Relaxed crystal structures

CaLu2O4 (Cmcm), relaxed in HSE06:
{"group": "Cmcm", "cell": {"a": 3.242, "b": 10.778, "c": 10.775}, "sites": [["Ca", "4c", 0, 0.3879, 0.25], ["Lu", "8f", 0, 0.1326, 0.0739], ["O", "4c", 0, 0.0374, 0.25], ["O", "4b", 0, 0.5, 0], ["O", "8f", 0, 0.2333, 0.6122]]}

BaLu2O4 (Cmcm), relaxed in HSE06:
{"group": "Cmcm", "cell": {"a": 3.367, "b": 11.107, "c": 11.287}, "sites": [["Ba", "4c", 0, 0.388, 0.25], ["Lu", "8f", 0, 0.1347, 0.0704], ["O", "4c", 0, 0.0645, 0.25], ["O", "4b", 0, 0.5, 0], ["O", "8f", 0, 0.2396, 0.6012]]}

BaAc2O4 (I-42d), relaxed in HSE06:
{"group": "I-42d", "cell": {"a": 7.888, "c": 7.869}, "sites": [["Ba", "4a", 0, 0, 0], ["Ac", "8d", 0.3737, 0.25, 0.125], ["O", "16e", 0.0711, 0.3253, 0.9308]]}

RaLu2O4 (Cmcm), relaxed in HSE06:
{"group": "Cmcm", "cell": {"a": 3.404, "b": 11.192, "c": 11.441}, "sites": [["Ra", "4c", 0, 0.3883, 0.25], ["Lu", "8f", 0, 0.1356, 0.0699], ["O", "4c", 0, 0.0722, 0.25], ["O", "4b", 0, 0.5, 0], ["O", "8f", 0, 0.2411, 0.5982]]}

Ac2MgO4 (Cmce), relaxed in HSE06:
{"group": "Cmce", "cell": {"a": 5.58, "b": 13.063, "c": 5.613}, "sites": [["Mg", "4a", 0, 0, 0], ["Ac", "8f", 0, 0.3636, 0.0065], ["O", "8e", 0.25, 0.0058, 0.25], ["O", "8f", 0, 0.1743, 0.9713]]}

Ac2BeO4 (C2/m), relaxed in HSE06:
{"group": "C2/m", "cell": {"a": 12.031, "b": 5.404, "c": 7.103, "beta": 121.49}, "sites": [["Be", "4i", 0.1809, 0, 0.2175], ["Ac", "4i", 0.5601, 0, 0.2824], ["Ac", "4i", 0.8337, 0, 0.212], ["O", "4i", 0.3562, 0, 0.3247], ["O", "4i", 0.1359, 0, 0.4021], ["O", "8j", 0.1376, 0.2479, 0.0651]]}

Ra2ThO4 (P21/c), relaxed in HSE06:
{"group": "P2_1/c", "cell": {"a": 7.608, "b": 6.53, "c": 6.436, "beta": 113.95}, "sites": [["Th", "2a", 0, 0, 0], ["Ra", "4e", 0.6958, 0.0132, 0.3321], ["O", "4e", 0.0482, 0.2257, 0.2985], ["O", "4e", 0.3237, 0.9251, 0.132]]}

RaLu2O4 (Fd-3m), relaxed in HSE06:
{"group": "Fd-3m", "origin": 2, "cell": {"a": 9.895}, "sites": [["Ra", "8a", 0.125, 0.125, 0.125], ["Lu", "16d", 0.5, 0.5, 0.5], ["O", "32e", 0.2728, 0.2728, 0.2728]]}

Ac2MgO4 (I4/mmm), relaxed in HSE06:
{"group": "I4/mmm", "cell": {"a": 4.162, "c": 12.903}, "sites": [["Mg", "2a", 0, 0, 0], ["Ac", "4e", 0, 0, 0.3531], ["O", "4c", 0, 0.5, 0], ["O", "4d", 0, 0.5, 0.25]]}

Ra2ZrO4 (I4/mmm), relaxed in HSE06:
{"group": "I4/mmm", "cell": {"a": 4.228, "c": 13.877}, "sites": [["Ra", "4e", 0, 0, 0.3531], ["Zr", "2a", 0, 0, 0], ["O", "4c", 0, 0.5, 0], ["O", "4e", 0, 0, 0.1517]]}

Ra2ThO4 (Pbam), relaxed in HSE06:
{"group": "Pbam", "cell": {"a": 6.621, "b": 11.401, "c": 3.772}, "sites": [["Th", "2a", 0, 0, 0], ["Ra", "4h", 0.0544, 0.3224, 0.5], ["O", "4h", 0.2097, 0.0414, 0.5], ["O", "4g", 0.3635, 0.3168, 0]]}

Lu2MgO4 (Pbam), relaxed in HSE06:
{"group": "Pbam", "cell": {"a": 5.537, "b": 9.118, "c": 3.255}, "sites": [["Mg", "2a", 0, 0, 0], ["Lu", "4h", 0.0821, 0.3248, 0.5], ["O", "4h", 0.2524, 0.0443, 0.5], ["O", "4g", 0.3667, 0.2934, 0]]}

CaLu2O4 (Cmcm), relaxed in PBEsol:
{"group": "Cmcm", "cell": {"a": 3.218, "b": 10.696, "c": 10.686}, "sites": [["Ca", "4c", 0, 0.3875, 0.25], ["Lu", "8f", 0, 0.1326, 0.0739], ["O", "4c", 0, 0.0371, 0.25], ["O", "4b", 0, 0.5, 0], ["O", "8f", 0, 0.2331, 0.6132]]}
